Relaxed structures from a DFT study of the I2 stacking fault on (0001) in a random wurtzite Ga0.75In0.25N alloy

They can include metastable forms and reference structures, such as a clean host or a free molecule. Learned potentials proposed many of the starting structures, and made any amorphous part.

The alloy (54 Ga, 18 In and 72 N atoms), relaxed in r2SCAN:
144
Lattice="9.8193 -5.6692 0 0 11.3384 0 0 1.8897 15.9682" pbc="T T T"
Ga 1.609 0.912 0.288
In 8.209 0.949 0.313
Ga 4.85 0.986 0.307
Ga 0.028 3.743 0.34
Ga 3.188 3.806 0.305
In 6.565 3.793 0.307
Ga 1.666 6.642 0.326
Ga 4.851 6.657 0.347
Ga 3.185 9.441 0.324
Ga 0.06 9.47 0.329
In 6.541 -1.94 0.368
Ga 8.221 6.566 0.366
N 1.492 0.823 2.25
N 5.049 1.043 2.237
N 3.142 3.864 2.232
N 9.799 -1.922 2.343
N 9.797 3.754 2.305
N 8.16 6.558 2.35
N 1.615 6.652 2.316
N 4.905 6.818 2.294
N 3.115 9.41 2.274
N 6.687 3.714 2.427
N 6.687 -1.953 2.479
N 8.206 0.925 2.461
Ga 9.787 -3.843 2.949
In 3.216 1.871 2.949
Ga 1.582 4.766 2.891
In 4.883 -0.951 2.992
Ga 8.214 -0.937 3.047
Ga 9.804 1.914 2.983
Ga 8.231 4.695 3.019
In 4.921 4.785 2.965
Ga 6.582 7.546 3.029
Ga 3.251 7.601 2.967
Ga 1.563 10.341 2.978
Ga 6.597 1.889 3.054
N 1.672 4.736 4.807
N 0.028 1.691 4.928
N 9.69 1.986 4.939
N 3.422 7.653 4.926
N 8.053 -0.843 5.009
N 6.485 1.921 5.025
N 8.197 4.695 4.985
N 6.587 7.569 5.012
N 1.638 10.313 4.967
N 4.879 -0.934 5.123
N 3.28 1.714 5.069
N 5.058 4.816 5.088
Ga 6.5 -1.877 5.625
In 9.805 -1.934 5.579
Ga 1.664 0.815 5.642
Ga 8.127 1.031 5.631
Ga 9.806 3.803 5.644
Ga 8.179 6.547 5.584
In 1.646 6.682 5.625
Ga 4.929 0.914 5.708
In 3.323 3.749 5.699
Ga 6.59 3.792 5.678
Ga 4.949 6.66 5.664
Ga 3.28 9.454 5.68
N 8.175 6.482 7.517
N 6.418 -1.835 7.564
N 1.811 0.822 7.607
N 8.192 1.154 7.602
N 4.746 6.535 7.621
N 0.026 9.478 7.623
N 4.95 0.942 7.661
N 6.541 3.795 7.667
N 0.159 3.853 7.699
N 3.261 9.409 7.665
N 3.311 3.732 7.829
N 1.633 6.634 7.759
Ga 4.86 -0.929 8.285
In 8.166 -0.87 8.284
In 0.06 1.818 8.294
Ga 3.341 1.832 8.321
Ga 6.525 1.931 8.284
Ga 4.919 4.716 8.336
Ga 8.193 4.697 8.264
Ga 1.729 4.762 8.35
In 6.503 7.526 8.326
Ga 0.028 7.628 8.28
Ga 3.246 7.557 8.342
Ga 1.661 10.344 8.306
N 6.444 1.839 10.248
N 8.181 4.872 10.228
N 0.113 7.655 10.222
N 4.879 -0.957 10.277
N 3.391 1.784 10.282
N 1.786 4.778 10.267
N 4.956 4.759 10.322
N 3.292 7.574 10.316
N 1.629 10.391 10.289
N 9.719 -3.847 10.412
N 8.052 -1.026 10.416
N 6.504 7.574 10.483
Ga 3.259 -0.05 10.938
Ga 6.478 -0.002 10.94
Ga 4.903 2.863 10.919
Ga 4.866 8.542 10.95
Ga 8.159 -2.878 11.036
In 1.68 2.805 11.031
In 8.164 2.873 10.976
In 0.016 5.673 11.001
Ga 3.321 5.701 10.962
Ga 6.572 5.692 10.985
Ga 1.68 8.524 10.963
Ga 0.003 11.311 10.978
N 3.125 -0.057 12.904
N 6.646 0.116 12.892
N 4.878 3.021 12.883
N 3.122 5.621 12.93
N 4.759 8.612 12.881
N 8.348 -2.918 12.976
N 6.696 5.63 12.955
N 1.604 8.472 12.956
N 0.033 11.287 12.951
N 8.217 2.839 13.129
N 0.015 5.633 13.132
N 1.653 2.808 13.169
In 6.586 -1.9 13.598
In 4.844 1.006 13.609
Ga 6.549 3.783 13.589
In 4.884 6.616 13.608
Ga 8.293 6.58 13.616
Ga 0.043 9.456 13.646
Ga 3.184 9.458 13.618
Ga 1.599 0.91 13.653
Ga 8.238 0.946 13.65
Ga 0.031 3.757 13.728
Ga 3.243 3.816 13.667
Ga 1.6 6.623 13.667
N 6.411 3.703 15.507
N 8.296 0.843 15.577
N 1.633 0.948 15.615
N 1.602 6.652 15.646
N 8.34 6.65 15.579
N 0.143 9.538 15.602
N 3.265 9.478 15.605
N 9.814 -1.904 15.693
N 3.223 3.814 15.656
N 4.76 6.693 15.746
N 6.552 9.251 15.716
N 4.759 0.997 15.754

The alloy (54 Ga, 18 In and 72 N atoms), relaxed in r2SCAN:
144
Lattice="9.8193 -5.6692 0 0 11.3384 0 1.6366 -0.9449 15.9663" pbc="T T T"
Ga 9.853 -1.932 0.342
Ga 1.603 0.913 0.291
Ga 4.847 0.992 0.307
In 8.212 0.959 0.307
Ga 3.183 3.802 0.313
In 6.567 3.797 0.307
Ga 1.672 6.644 0.324
Ga 4.855 6.653 0.349
Ga 3.186 9.443 0.326
Ga 0.061 9.475 0.329
In 6.547 -1.947 0.366
Ga 8.225 6.561 0.367
N 5.048 1.049 2.236
N 3.139 3.864 2.24
N 9.803 -1.926 2.343
N 1.49 0.825 2.254
N 9.796 3.757 2.304
N 8.163 6.557 2.349
N 1.615 6.654 2.313
N 4.906 6.819 2.296
N 3.114 9.411 2.277
N 6.689 3.715 2.424
N 6.689 -1.955 2.481
N 8.206 0.928 2.456
Ga 1.578 4.771 2.894
Ga 6.585 -3.795 3.03
Ga 9.785 -3.842 2.956
In 4.885 -0.948 2.986
Ga 8.218 -0.936 3.04
In 3.217 1.869 2.956
Ga 9.805 1.915 2.981
Ga 8.231 4.696 3.02
In 4.923 4.785 2.961
Ga 3.249 7.601 2.969
Ga 1.562 10.342 2.98
Ga 6.598 1.89 3.051
N 1.659 4.75 4.809
N 9.843 -3.975 4.937
N 9.689 1.987 4.935
N 3.418 7.652 4.928
N 6.591 -3.774 5.015
N 8.061 -0.839 5
N 6.486 1.924 5.021
N 8.192 4.694 4.982
N 1.637 10.313 4.969
N 4.884 -0.93 5.12
N 3.284 1.715 5.078
N 5.06 4.819 5.083
Ga 6.51 -1.876 5.607
In 9.804 -1.931 5.593
Ga 1.662 0.817 5.641
Ga 8.126 1.033 5.628
Ga 9.797 3.801 5.639
Ga 8.18 6.538 5.597
In 1.638 6.692 5.643
Ga 3.285 -1.882 5.675
Ga 4.94 0.917 5.716
In 3.316 3.762 5.679
Ga 6.587 3.792 5.679
Ga 4.946 6.661 5.662
N 6.443 -1.836 7.538
N 8.176 6.458 7.538
N 1.809 0.825 7.603
N 8.186 1.157 7.596
N 9.828 3.807 7.611
N 4.74 6.537 7.619
N 9.977 -1.814 7.719
N 4.968 0.947 7.679
N 6.529 3.797 7.666
N 3.27 9.414 7.661
N 3.29 3.759 7.8
N 1.613 6.655 7.785
In 9.875 -3.855 8.303
Ga 4.891 -0.944 8.271
In 8.167 -0.859 8.294
Ga 3.343 1.859 8.279
Ga 6.543 1.946 8.312
Ga 9.817 1.973 8.298
Ga 4.901 4.712 8.329
Ga 8.179 4.671 8.294
In 6.503 7.53 8.304
Ga 3.246 7.563 8.345
Ga 1.649 10.335 8.272
Ga 1.722 4.78 8.368
N 5.027 -1.039 10.245
N 3.409 1.909 10.208
N 1.532 10.323 10.229
N 6.569 1.916 10.301
N 9.801 2.042 10.253
N 4.935 4.739 10.309
N 8.142 4.729 10.299
N 1.776 4.819 10.296
N 3.283 7.573 10.318
N 9.694 -3.875 10.429
N 8.076 -0.993 10.427
N 6.533 7.549 10.45
Ga 4.931 2.854 10.931
Ga 8.184 2.871 10.942
Ga 1.638 8.499 10.941
Ga 8.145 -2.845 11.026
In 3.285 -0.057 10.984
Ga 6.513 0.039 10.953
In 9.828 0.057 11.024
In 1.665 2.821 11.005
Ga 9.792 5.589 10.957
Ga 3.344 5.703 10.988
Ga 6.527 5.671 10.95
Ga 4.899 8.479 10.975
N 6.495 0.194 12.907
N 4.737 2.778 12.906
N 8.316 2.804 12.922
N 9.987 5.559 12.91
N 6.413 5.741 12.883
N 1.671 8.466 12.923
N 4.767 8.458 12.933
N 8.303 -2.736 12.964
N 3.258 5.646 12.973
N 3.274 -0.034 13.131
N 1.653 2.794 13.135
N 9.862 0.015 13.169
In 6.494 -1.824 13.627
Ga 8.18 0.957 13.586
Ga 9.922 3.737 13.593
In 6.501 3.753 13.611
Ga 1.694 6.637 13.647
Ga 4.845 6.623 13.62
In 8.238 6.57 13.598
Ga 9.889 -1.885 13.677
Ga 1.658 0.911 13.704
Ga 4.854 0.978 13.659
Ga 3.236 3.79 13.667
Ga 3.233 9.417 13.653
N 8.044 0.875 15.504
N 9.942 -1.987 15.598
N 3.27 -1.882 15.614
N 3.241 3.817 15.645
N 9.977 3.813 15.561
N 4.912 6.645 15.606
N 1.789 6.712 15.602
N 1.626 0.925 15.676
N 4.849 0.978 15.651
N 6.392 3.852 15.749
N 8.194 6.406 15.716
N 6.4 -1.836 15.769

The alloy (54 Ga, 18 In and 72 N atoms), relaxed in r2SCAN:
144
Lattice="9.8193 -5.6692 0 0 11.3384 0 -1.6366 -0.9449 15.9673" pbc="T T T"
Ga 1.609 0.91 0.29
Ga 4.849 0.989 0.306
In 8.207 0.96 0.309
Ga 0.029 3.741 0.341
Ga 3.187 3.803 0.305
In 6.57 3.8 0.31
Ga 1.669 6.648 0.32
Ga 4.86 6.661 0.349
Ga 3.19 9.444 0.329
Ga 0.06 9.475 0.327
Ga 8.223 -4.774 0.367
In 6.542 -1.945 0.372
N 5.047 1.045 2.236
N 3.138 3.862 2.23
N 3.117 -1.926 2.28
N 1.494 0.824 2.253
N -0.021 3.746 2.346
N 1.614 6.656 2.308
N 4.909 6.822 2.297
N -0.024 9.425 2.303
N 8.16 -4.782 2.351
N 6.688 3.716 2.429
N 6.686 -1.955 2.484
N 8.205 0.93 2.459
Ga 1.583 4.773 2.886
Ga 6.584 -3.793 3.039
Ga 1.561 -0.998 2.979
In 4.885 -0.945 2.998
Ga 8.212 -0.933 3.041
Ga -0.032 1.823 2.951
In 3.217 1.874 2.956
Ga 8.233 4.695 3.023
In 4.915 4.784 2.955
Ga -0.012 7.584 2.983
Ga 3.245 7.598 2.965
Ga 6.593 1.89 3.051
N 1.672 4.75 4.801
N 0.029 1.685 4.932
N 3.406 7.642 4.921
N -0.125 7.653 4.938
N 6.587 -3.772 5.029
N 1.634 -1.03 4.966
N 8.05 -0.835 5.003
N 6.475 1.923 5.021
N 8.197 4.689 4.99
N 4.881 -0.927 5.134
N 3.281 1.723 5.077
N 5.04 4.812 5.075
Ga 8.186 -4.801 5.595
Ga 6.506 -1.869 5.631
Ga 1.674 0.808 5.64
Ga 8.122 1.042 5.621
In -0.014 3.739 5.551
Ga 3.281 -1.893 5.661
Ga 4.925 0.925 5.73
In 3.304 3.758 5.716
Ga 6.574 3.797 5.661
In 1.634 6.678 5.663
Ga 4.933 6.652 5.65
Ga -0.014 9.461 5.656
N 8.195 -4.88 7.54
N 3.271 -1.952 7.627
N 6.438 -1.82 7.579
N 1.836 0.801 7.601
N 8.177 1.181 7.581
N 6.507 3.814 7.633
N 4.719 6.522 7.602
N 0.03 9.456 7.645
N 4.943 0.962 7.701
N 0.159 3.856 7.659
N 3.268 3.75 7.849
N 1.605 6.625 7.811
In 6.489 -3.831 8.265
Ga 1.689 -1.02 8.286
Ga 4.848 -0.938 8.267
In 8.199 -0.836 8.262
In 0.094 1.826 8.253
Ga 6.531 1.972 8.283
Ga 4.889 4.713 8.339
Ga 8.173 4.654 8.259
Ga -0.007 7.611 8.334
Ga 3.238 7.553 8.339
Ga 3.32 1.858 8.352
Ga 1.68 4.751 8.417
N 4.802 -1.005 10.238
N 6.535 2.041 10.242
N 8.085 4.657 10.221
N 1.756 -1.053 10.253
N 3.299 1.896 10.331
N 4.879 4.742 10.333
N 3.261 7.55 10.313
N -0.013 7.572 10.31
N 6.428 -3.869 10.398
N 8.303 -0.846 10.381
N 0.148 1.912 10.356
N 1.652 4.736 10.375
Ga 4.862 -2.837 10.943
Ga 3.259 0.014 10.923
Ga 8.178 2.831 10.941
Ga 4.918 2.875 10.944
Ga 3.259 5.696 10.938
Ga 1.632 8.456 10.941
In 8.193 -2.85 11.044
In 0.019 -0.085 11.016
In 6.499 0.052 11.002
Ga 1.682 2.856 10.997
Ga 6.533 5.602 10.955
Ga 0.059 5.709 11.02
N 5.032 -2.713 12.893
N 3.242 0.18 12.885
N 5.052 2.812 12.924
N 8.22 2.801 12.924
N 6.731 5.573 12.909
N 3.155 5.776 12.872
N 1.504 8.45 12.908
N 1.492 2.788 12.96
N -0.011 5.652 12.999
N 8.201 -2.874 13.168
N 0.016 -0.041 13.157
N 6.577 0.02 13.152
In 3.225 -1.832 13.614
Ga 4.906 0.965 13.586
Ga 8.231 0.968 13.642
Ga 6.656 3.747 13.593
In 3.252 3.787 13.618
Ga 1.578 6.628 13.624
In 4.983 6.601 13.58
Ga 8.219 -4.758 13.72
Ga 6.61 -1.877 13.667
Ga 1.603 0.973 13.663
Ga -0.031 3.792 13.684
Ga -0.03 9.407 13.654
N 4.769 0.88 15.504
N 6.659 -1.986 15.591
N 6.704 3.819 15.562
N 1.64 6.648 15.61
N -1.492 6.712 15.599
N 0 9.45 15.616
N 8.176 -4.744 15.688
N 1.583 0.975 15.653
N -0.034 3.82 15.657
N 4.924 6.415 15.703
N 3.128 -1.837 15.757
N 3.125 3.861 15.755

The alloy (54 Ga, 18 In and 72 N atoms), relaxed in r2SCAN:
144
Lattice="9.8193 -5.6692 0 0 11.3384 0 1.6366 0.9449 15.9619" pbc="T T T"
Ga 1.617 0.915 0.303
Ga 4.859 0.995 0.291
In 8.212 0.97 0.332
Ga 3.172 3.794 0.286
In 6.554 3.808 0.33
Ga 1.652 6.641 0.308
Ga 3.193 9.441 0.337
Ga 0.067 9.478 0.314
In 6.579 -1.935 0.358
Ga 0.039 3.747 0.358
Ga 8.235 6.575 0.367
Ga 4.846 6.658 0.353
N 5.052 1.056 2.226
N 3.131 3.86 2.218
N 1.495 0.826 2.261
N 9.801 3.754 2.296
N 1.609 6.652 2.303
N 4.905 6.821 2.298
N 3.115 9.411 2.284
N 9.8 -1.921 2.356
N 6.685 3.72 2.443
N 8.169 6.564 2.353
N 6.697 -1.95 2.476
N 8.205 0.93 2.474
Ga 1.58 4.771 2.889
Ga 9.79 -3.84 2.964
In 4.891 -0.944 2.974
In 3.221 1.873 2.954
Ga 9.807 1.918 2.986
Ga 8.237 4.698 3.015
In 4.91 4.786 2.956
Ga 6.586 7.548 3.027
Ga 3.246 7.6 2.964
Ga 1.563 10.341 2.981
Ga 8.217 -0.934 3.057
Ga 6.595 1.894 3.06
N 1.668 4.747 4.805
N 9.846 -3.975 4.948
N 9.693 1.986 4.94
N 3.419 7.651 4.921
N 8.055 -0.84 5.021
N 6.482 1.923 5.03
N 8.2 4.691 4.98
N 6.59 7.567 5.013
N 1.637 10.313 4.969
N 4.882 -0.926 5.11
N 3.28 1.722 5.074
N 5.055 4.819 5.077
Ga 6.495 -1.878 5.62
In 9.811 -1.925 5.592
Ga 1.67 0.813 5.646
Ga 8.127 1.039 5.636
Ga 9.805 3.8 5.646
Ga 8.176 6.535 5.592
In 1.646 6.688 5.638
Ga 4.926 0.917 5.714
In 3.319 3.763 5.692
Ga 6.586 3.799 5.669
Ga 4.947 6.66 5.656
Ga 3.287 9.455 5.665
N 8.168 6.442 7.53
N 6.404 -1.844 7.559
N 1.824 0.815 7.613
N 8.188 1.168 7.611
N 9.848 3.794 7.622
N 4.741 6.533 7.61
N 3.273 9.407 7.642
N 9.982 -1.804 7.724
N 4.937 0.954 7.674
N 6.525 3.804 7.652
N 3.294 3.767 7.814
N 1.635 6.644 7.774
In 9.874 -3.864 8.253
Ga 4.854 -0.925 8.289
In 8.145 -0.866 8.26
Ga 3.329 1.881 8.316
Ga 6.512 1.953 8.279
Ga 9.851 1.956 8.305
Ga 8.19 4.649 8.285
Ga 4.909 4.723 8.34
In 6.501 7.509 8.315
Ga 3.259 7.567 8.339
Ga 1.673 10.32 8.289
Ga 1.731 4.787 8.386
N 6.418 1.958 10.232
N 4.866 -0.93 10.281
N 9.947 1.947 10.261
N 3.353 1.986 10.266
N 8.181 4.65 10.274
N 1.793 4.834 10.327
N 4.944 4.77 10.329
N 3.322 7.587 10.305
N 1.655 10.246 10.25
N 9.694 -3.895 10.352
N 8.011 -1.023 10.377
N 6.519 7.501 10.461
Ga 4.879 0.966 10.915
Ga 6.521 3.772 10.921
Ga 9.839 3.771 10.949
Ga 6.435 -1.94 10.976
In 9.858 -1.878 10.968
In 1.68 0.9 11.006
In 8.174 1.001 10.962
Ga 3.342 3.825 10.975
Ga 8.147 6.505 10.966
Ga 4.868 6.617 10.992
Ga 1.709 6.682 10.961
Ga 3.287 9.434 10.951
N 6.395 -1.977 12.918
N 4.76 1.009 12.886
N 6.532 3.601 12.885
N 9.848 3.778 12.949
N 8.305 6.449 12.897
N 1.662 6.676 12.943
N 4.742 6.67 12.944
N 3.248 9.495 12.934
N 3.284 3.813 12.977
N 9.979 -1.82 13.091
N 1.658 0.975 13.132
N 8.332 0.969 13.083
In 8.209 -2.89 13.602
Ga 3.259 0.004 13.642
In 6.499 0.025 13.642
Ga 9.936 0.034 13.643
Ga 4.865 2.825 13.598
Ga 8.211 2.835 13.577
In 6.479 5.623 13.61
Ga 9.893 5.634 13.639
Ga 3.211 5.688 13.627
Ga 1.662 8.538 13.589
Ga 4.809 8.504 13.624
Ga 1.701 2.854 13.709
N 8.065 2.788 15.5
N 9.973 -0.07 15.574
N 3.291 0.015 15.606
N 4.856 2.852 15.607
N 3.226 5.7 15.614
N 9.963 5.707 15.597
N 4.893 8.532 15.608
N 1.768 8.601 15.559
N 1.657 2.833 15.683
N 6.383 5.745 15.748
N 8.189 8.304 15.726
N 6.412 0.046 15.783

The alloy (54 Ga, 18 In and 72 N atoms), relaxed in r2SCAN:
144
Lattice="9.8193 -5.6692 0 0 11.3384 0 -1.6366 0.9449 15.9678" pbc="T T T"
Ga 1.601 0.921 0.306
In 8.219 0.939 0.311
Ga 4.87 0.978 0.301
Ga 0.028 3.74 0.338
Ga 3.18 3.802 0.326
In 6.554 3.772 0.29
Ga 1.659 6.662 0.327
Ga 4.843 6.652 0.338
Ga 3.184 9.45 0.319
Ga 0.049 9.487 0.332
In 6.57 -1.959 0.377
Ga 8.218 6.561 0.359
N 5.058 1.049 2.231
N 3.139 3.865 2.249
N 1.487 0.831 2.262
N -0.024 3.748 2.341
N 8.16 6.56 2.344
N 1.612 6.662 2.315
N 4.903 6.822 2.287
N -0.025 9.43 2.306
N 3.11 9.415 2.272
N 6.686 3.711 2.412
N 6.695 -1.954 2.487
N 8.208 0.925 2.458
Ga 1.578 4.775 2.889
Ga 6.582 -3.795 3.028
In 4.886 -0.948 2.978
Ga -0.038 1.83 2.958
In 3.223 1.869 2.952
Ga 8.227 4.697 3.01
In 4.924 4.787 2.956
Ga -0.014 7.589 2.983
Ga 3.248 7.604 2.965
Ga 1.56 10.344 2.982
Ga 8.217 -0.935 3.054
Ga 6.6 1.891 3.052
N 1.663 4.749 4.805
N 0.024 1.694 4.939
N -0.127 7.657 4.937
N 3.419 7.65 4.923
N 6.589 -3.772 5.012
N 8.056 -0.837 5.014
N 6.484 1.925 5.022
N 8.196 4.693 4.972
N 1.638 10.313 4.971
N 4.881 -0.928 5.112
N 3.281 1.718 5.076
N 5.055 4.816 5.078
Ga 6.498 -1.876 5.615
Ga 1.667 0.815 5.644
Ga 8.127 1.042 5.629
In -0.01 3.741 5.586
Ga 8.177 6.536 5.589
In 1.643 6.687 5.641
Ga -0.019 9.472 5.642
Ga 3.288 -1.886 5.671
Ga 4.932 0.916 5.714
In 3.314 3.76 5.69
Ga 6.589 3.799 5.668
Ga 4.947 6.658 5.657
N 8.173 6.452 7.525
N 6.419 -1.836 7.552
N 1.816 0.817 7.613
N 8.189 1.178 7.596
N 6.538 3.811 7.645
N 4.749 6.527 7.61
N 0.021 9.472 7.619
N 4.954 0.948 7.676
N 0.164 3.862 7.709
N 3.278 9.398 7.652
N 3.289 3.753 7.819
N 1.629 6.638 7.782
Ga 4.868 -0.935 8.292
In 8.162 -0.85 8.25
In 0.049 1.816 8.27
Ga 3.338 1.857 8.31
Ga 6.527 1.966 8.282
Ga 4.913 4.707 8.324
Ga 8.19 4.672 8.296
Ga 3.262 7.546 8.342
In 6.508 7.521 8.306
Ga 0.023 7.634 8.299
Ga 1.67 10.32 8.276
Ga 1.719 4.773 8.394
N 6.444 1.999 10.233
N 1.652 10.245 10.231
N 4.888 -0.959 10.293
N 3.381 1.922 10.263
N 4.944 4.734 10.298
N 8.18 4.714 10.297
N 1.775 4.807 10.343
N 3.329 7.535 10.318
N 0.111 7.642 10.251
N 8.047 -0.968 10.354
N -0.141 1.805 10.37
N 6.525 7.545 10.446
Ga 4.948 0.939 10.901
Ga 3.338 3.767 10.925
Ga 6.542 3.813 10.949
Ga 1.668 6.676 10.943
Ga 3.273 9.397 10.907
Ga 0.007 9.469 10.944
Ga 6.506 -1.903 10.984
In 1.659 0.899 10.986
In 8.175 1.036 11.003
In 0.011 3.803 11.049
Ga 4.921 6.567 10.953
Ga 8.126 6.575 11.028
N 6.68 -1.827 12.937
N 5.064 0.95 12.871
N 3.252 3.591 12.894
N 6.574 3.77 12.948
N 5.015 6.46 12.885
N 1.475 6.691 12.913
N 3.148 9.371 12.86
N -0.028 9.51 12.934
N 8.177 -4.705 12.996
N 1.491 1.016 13.103
N 8.207 1.02 13.133
N 0.006 3.832 13.194
Ga 4.94 2.795 13.519
In 3.283 0.018 13.646
Ga 6.628 0.005 13.603
Ga 8.209 2.9 13.642
In 3.199 5.621 13.596
Ga 6.609 5.635 13.606
Ga 1.551 8.527 13.594
In 4.942 8.452 13.589
Ga 8.201 -2.831 13.681
Ga 1.606 2.839 13.712
Ga -0.039 5.723 13.719
Ga -0.059 11.354 13.658
N 6.667 -0.106 15.54
N 4.798 2.739 15.455
N -0.014 0.02 15.621
N 6.683 5.703 15.571
N 1.625 8.541 15.59
N -1.506 8.618 15.6
N 8.171 -2.851 15.663
N 1.594 2.86 15.692
N -0.036 5.72 15.684
N 3.111 5.736 15.742
N 4.911 8.297 15.71
N 3.153 0.034 15.786

The alloy (54 Ga, 18 In and 72 N atoms), relaxed in r2SCAN:
144
Lattice="9.8193 -5.6692 0 0 11.3384 0 0 -1.8897 15.9665" pbc="T T T"
Ga 1.604 0.922 0.291
In 8.22 0.939 0.322
Ga 4.858 0.973 0.312
Ga 0.03 3.742 0.34
Ga 3.193 3.792 0.305
In 6.571 3.785 0.297
Ga 1.667 6.648 0.346
Ga 4.847 6.649 0.339
Ga 3.175 9.446 0.309
Ga 0.062 9.498 0.322
Ga 8.222 -4.755 0.374
In 6.553 -1.946 0.363
N 5.051 1.042 2.24
N 3.145 3.859 2.233
N 3.107 -1.926 2.264
N 9.797 -1.923 2.343
N 1.489 0.828 2.25
N 9.798 3.764 2.3
N 1.616 6.654 2.328
N 4.904 6.817 2.288
N 8.162 -4.773 2.353
N 6.69 3.712 2.419
N 6.691 -1.953 2.477
N 8.207 0.923 2.466
Ga 1.584 4.766 2.888
Ga 6.581 -3.793 3.028
Ga 9.785 -3.84 2.959
Ga 1.562 -0.993 2.979
In 4.882 -0.954 2.982
In 3.22 1.868 2.952
Ga 9.806 1.92 2.98
Ga 8.231 4.698 3.013
In 4.924 4.784 2.959
Ga 3.25 7.602 2.964
Ga 8.214 -0.937 3.053
Ga 6.597 1.889 3.054
N 1.669 4.745 4.804
N 0.027 1.692 4.94
N 9.691 1.989 4.933
N 3.422 7.652 4.921
N 6.588 -3.772 5.011
N 1.639 -1.024 4.968
N 8.053 -0.84 5.015
N 6.481 1.924 5.025
N 8.197 4.693 4.978
N 4.881 -0.93 5.115
N 3.281 1.719 5.073
N 5.056 4.817 5.081
Ga 8.177 -4.8 5.59
Ga 6.497 -1.88 5.618
In 9.809 -1.928 5.581
Ga 1.67 0.816 5.645
Ga 8.127 1.041 5.628
Ga 9.803 3.8 5.642
In 1.643 6.689 5.632
Ga 3.286 -1.885 5.669
Ga 4.927 0.915 5.715
In 3.317 3.758 5.694
Ga 6.588 3.797 5.672
Ga 4.947 6.659 5.66
N 8.174 -4.881 7.527
N 3.273 -1.934 7.645
N 6.415 -1.846 7.555
N 1.825 0.82 7.611
N 8.19 1.175 7.598
N 4.743 6.532 7.615
N 0.026 9.467 7.619
N 4.941 0.946 7.677
N 6.534 3.805 7.654
N 0.162 3.864 7.704
N 3.289 3.757 7.822
N 1.627 6.649 7.772
In 8.156 -0.855 8.246
In 6.504 -3.825 8.322
Ga 1.67 -1.011 8.278
Ga 4.864 -0.94 8.287
In 0.062 1.816 8.263
Ga 3.335 1.868 8.329
Ga 6.518 1.948 8.279
Ga 4.91 4.713 8.33
Ga 8.197 4.67 8.281
Ga 0.023 7.63 8.311
Ga 3.254 7.562 8.34
Ga 1.717 4.787 8.375
N 1.646 -1.076 10.23
N 6.425 1.954 10.23
N 4.885 -0.972 10.28
N 8.035 -0.989 10.35
N 3.374 1.956 10.293
N 4.945 4.745 10.312
N 8.194 4.705 10.27
N 1.767 4.837 10.311
N 0.108 7.63 10.276
N 3.314 7.575 10.313
N 9.715 -3.868 10.361
N 6.517 -3.823 10.474
Ga 3.264 -1.904 10.925
Ga 4.911 0.909 10.912
Ga 3.313 3.823 10.937
Ga 6.557 3.781 10.886
Ga 0.013 9.467 10.943
Ga 8.161 -4.774 10.994
Ga 6.497 -1.926 10.986
In 1.68 0.897 11.038
In 8.163 1.012 11.015
In 0.025 3.81 11.012
Ga 4.87 6.584 10.968
Ga 1.689 6.681 10.963
N 6.686 3.644 12.829
N 8.325 -4.675 12.943
N 6.668 -1.883 12.94
N 3.118 -1.808 12.891
N 4.9 0.761 12.887
N 3.124 3.834 12.911
N 4.762 6.516 12.906
N 1.604 6.668 12.947
N 0.008 9.496 12.935
N 0.028 3.842 13.147
N 8.207 0.947 13.157
N 1.652 0.983 13.177
In 4.857 -2.813 13.618
Ga 8.256 -2.833 13.609
Ga 6.559 -0.046 13.587
In 4.873 2.794 13.576
Ga 8.268 2.845 13.627
In 6.576 5.623 13.591
Ga 3.173 5.667 13.611
Ga 1.592 8.535 13.591
Ga 0.027 0.009 13.68
Ga 3.253 -0.016 13.663
Ga 1.608 2.871 13.715
Ga 0.041 5.718 13.69
N 8.303 -2.94 15.547
N 6.421 -0.092 15.508
N 8.333 2.903 15.586
N 3.257 5.695 15.602
N 0.146 5.776 15.638
N 1.633 8.536 15.571
N 9.812 -5.679 15.66
N 3.233 0.01 15.653
N 1.608 2.876 15.682
N 4.761 2.901 15.725
N 6.548 5.469 15.712
N 4.766 -2.795 15.762
